Relaxed surfaces of UCoGa (P-62m)

Miller indices refer to the conventional cell with roughly a = 6.6 Å, c = 3.9 Å. A slab's termination, or an adsorbate's site, needn't be the most stable one. Unless it was free, the lattice is the bulk crystal's, which may come from another functional.

A (0001) slab (9 Co, 9 Ga and 9 U atoms, net moment 17 μB), relaxed in r2SCAN with the first 13 atoms held:
27
Lattice="6.6312 0 0 -3.3156 5.7428 0 0 0 25.2478" pbc="T T F"
Co 0 0 6.541
U 3.843 0 6.509
U 1.394 2.414 6.509
U -1.922 3.328 6.509
Ga 1.569 0 8.439
Ga -0.785 1.359 8.439
Co 3.316 1.914 8.389
Co 0 3.829 8.389
Ga 2.531 4.384 8.439
Co 0 0 10.391
U 3.799 0 10.391
U 1.416 2.453 10.391
U -1.899 3.29 10.391
Co 3.316 1.914 12.345
Co 0 3.829 12.345
Ga 1.557 0 12.357
Ga -0.778 1.348 12.357
Ga 2.537 4.394 12.357
Co 0 0 14.315
U 3.808 0 14.327
U 1.412 2.445 14.327
U -1.904 3.298 14.327
Co 3.316 1.914 16.147
Co 0 3.829 16.147
Ga 1.558 0 16.333
Ga -0.779 1.35 16.333
Ga 2.536 4.393 16.333

A (0001) slab with O added as an adsorbate (9 Co, 9 Ga, 1 O and 9 U atoms, net moment 16.7 μB), relaxed in r2SCAN with the first 14 atoms held:
28
Lattice="6.6312 0 0 -3.3156 5.7428 0 0 0 25.2478" pbc="T T F"
Ga 1.559 0 6.413
Ga -0.78 1.35 6.413
Ga 2.536 4.392 6.413
Co 3.316 1.914 6.598
Co 0 3.829 6.598
Co 0 0 8.43
U 3.806 0 8.418
U 1.412 2.446 8.418
U -1.903 3.297 8.418
Ga 1.557 0 10.391
Ga -0.778 1.348 10.391
Co 3.316 1.914 10.391
Co 0 3.829 10.391
Ga 2.537 4.395 10.391
Co 0 0 12.364
U 1.413 2.457 12.351
U -1.895 3.29 12.352
U 0.482 5.738 12.351
Co 3.315 1.914 14.18
Ga 1.58 0.018 14.32
Ga 5.824 1.358 14.321
Co 0 3.827 14.287
Ga 2.54 4.366 14.321
Co 0.004 0.001 16.218
U 1.352 2.382 16.31
U -1.933 3.377 16.308
U 0.571 5.723 16.31
O 3.314 1.912 17.297
